Relaxed structures from a DFT study of Ti at the Σ5 (310)[001] symmetric tilt grain boundary in fcc Cu

They can include metastable forms and reference structures, such as a clean host or a free molecule. Learned potentials proposed many of the starting structures, and made any amorphous part.

A slab (Cu159Ti, net moment 1.8 μB), relaxed in r2SCAN with the first 24 atoms held:
160
Lattice="7.1513 5.6536 0 -7.1513 5.6536 0 0 0 35.08" pbc="T T F"
Cu -0.896 1.426 16.55
Cu -4.472 7.081 16.55
Cu -0.896 7.08 16.55
Cu 2.679 7.08 16.55
Cu -2.684 3.153 16.962
Cu 0.891 3.153 16.962
Cu -2.684 8.807 16.962
Cu 0.891 8.807 16.962
Cu 0.891 0.918 18.105
Cu -4.472 4.739 18.09
Cu -0.896 4.739 18.09
Cu 2.679 4.74 18.09
Cu -2.684 6.572 18.105
Cu 0.891 6.572 18.105
Cu 4.467 6.572 18.105
Cu -0.896 10.393 18.09
Cu -2.684 3.146 19.253
Cu 0.891 3.147 19.253
Cu -2.684 8.8 19.253
Cu 0.891 8.8 19.253
Cu -0.896 1.416 19.671
Cu -4.472 7.071 19.671
Cu -0.896 7.07 19.671
Cu 2.679 7.07 19.671
Cu -0.834 4.785 6.447
Cu -4.51 4.801 6.478
Cu 2.642 4.872 6.491
Cu -0.849 10.523 6.492
Ti -2.639 6.662 6.749
Cu 0.935 0.875 6.976
Cu 0.851 6.529 6.973
Cu 4.472 6.503 6.995
Cu -0.887 2.531 7.479
Cu 2.605 2.611 7.501
Cu 2.679 8.185 7.476
Cu -0.808 8.276 7.522
Cu -2.672 4.226 7.96
Cu 4.47 4.201 7.967
Cu 0.87 4.253 8.059
Cu 0.925 9.912 8.062
Cu -4.436 5.996 8.615
Cu -0.916 5.986 8.614
Cu 2.677 5.972 8.63
Cu 6.264 5.971 8.631
Cu 0.884 2.017 9.203
Cu -2.683 7.688 9.178
Cu 0.91 7.673 9.206
Cu 4.472 7.666 9.188
Cu -4.452 3.705 9.745
Cu -0.905 3.703 9.748
Cu 2.683 3.716 9.767
Cu -0.894 9.372 9.773
Cu -6.249 5.393 10.322
Cu -2.681 5.392 10.287
Cu 0.891 5.393 10.321
Cu 4.47 5.384 10.304
Cu -0.897 1.43 10.886
Cu -4.466 7.092 10.881
Cu -0.895 7.092 10.876
Cu 2.689 7.083 10.885
Cu -2.68 3.131 11.451
Cu 0.89 3.133 11.457
Cu -2.683 8.786 11.464
Cu 0.901 8.786 11.456
Cu -4.462 4.827 12.015
Cu -0.9 4.828 12.013
Cu 2.685 4.827 12.025
Cu -0.896 10.481 12.027
Cu 0.896 0.863 12.576
Cu -2.681 6.515 12.571
Cu 0.891 6.517 12.576
Cu 4.47 6.514 12.58
Cu -0.896 2.563 13.146
Cu 2.68 2.562 13.146
Cu -0.893 8.217 13.143
Cu 2.684 8.216 13.146
Cu -2.683 4.261 13.72
Cu 0.889 4.263 13.719
Cu 4.468 4.262 13.727
Cu 0.896 9.916 13.719
Cu -4.47 5.955 14.284
Cu -0.898 5.955 14.284
Cu 2.677 5.955 14.285
Cu 6.258 5.954 14.285
Cu 0.892 1.977 14.824
Cu -2.684 7.63 14.822
Cu 0.892 7.631 14.823
Cu 4.468 7.63 14.825
Cu -4.471 3.718 15.404
Cu -0.897 3.718 15.404
Cu 2.678 3.718 15.404
Cu -0.895 9.37 15.404
Cu -6.258 5.379 16.007
Cu -2.684 5.379 16.007
Cu 0.891 5.379 16.006
Cu 4.468 5.38 16.006
Cu -6.26 5.373 20.199
Cu -2.685 5.373 20.199
Cu 0.891 5.373 20.2
Cu 4.467 5.373 20.2
Cu -4.472 3.713 20.801
Cu -0.897 3.713 20.802
Cu 2.68 3.713 20.801
Cu -0.896 9.367 20.802
Cu 0.892 1.97 21.392
Cu -2.683 7.623 21.393
Cu 0.892 7.623 21.393
Cu 4.468 7.623 21.392
Cu -4.47 5.945 21.932
Cu -0.894 5.945 21.932
Cu 2.682 5.945 21.932
Cu 6.257 5.945 21.932
Cu -2.682 4.256 22.488
Cu 0.894 4.256 22.488
Cu 4.47 4.256 22.488
Cu 0.894 9.909 22.487
Cu -0.894 2.56 23.067
Cu 2.682 2.56 23.066
Cu -0.893 8.214 23.067
Cu 2.682 8.214 23.067
Cu 0.894 0.86 23.637
Cu -2.682 6.513 23.637
Cu 0.894 6.513 23.637
Cu 4.469 6.513 23.637
Cu -4.47 4.822 24.195
Cu -0.894 4.822 24.195
Cu 2.681 4.822 24.195
Cu -0.894 10.476 24.195
Cu -2.682 3.127 24.762
Cu 0.894 3.127 24.762
Cu -2.682 8.781 24.762
Cu 0.894 8.781 24.762
Cu -0.894 1.441 25.332
Cu -4.469 7.095 25.332
Cu -0.894 7.095 25.332
Cu 2.682 7.095 25.332
Cu -6.257 5.412 25.892
Cu -2.682 5.412 25.892
Cu 0.894 5.412 25.892
Cu 4.47 5.412 25.892
Cu -4.468 3.712 26.442
Cu -0.892 3.713 26.442
Cu 2.683 3.713 26.442
Cu -0.892 9.366 26.442
Cu 0.897 1.958 27.066
Cu -2.679 7.611 27.066
Cu 0.897 7.612 27.066
Cu 4.472 7.612 27.066
Cu -4.468 5.945 27.606
Cu -0.892 5.945 27.606
Cu 2.684 5.945 27.606
Cu 6.259 5.944 27.606
Cu -2.679 4.256 28.079
Cu 0.897 4.256 28.079
Cu 4.472 4.256 28.079
Cu 0.897 9.91 28.079
Cu -0.892 2.604 28.58
Cu 2.684 2.604 28.58
Cu -0.892 8.257 28.58
Cu 2.684 8.257 28.58
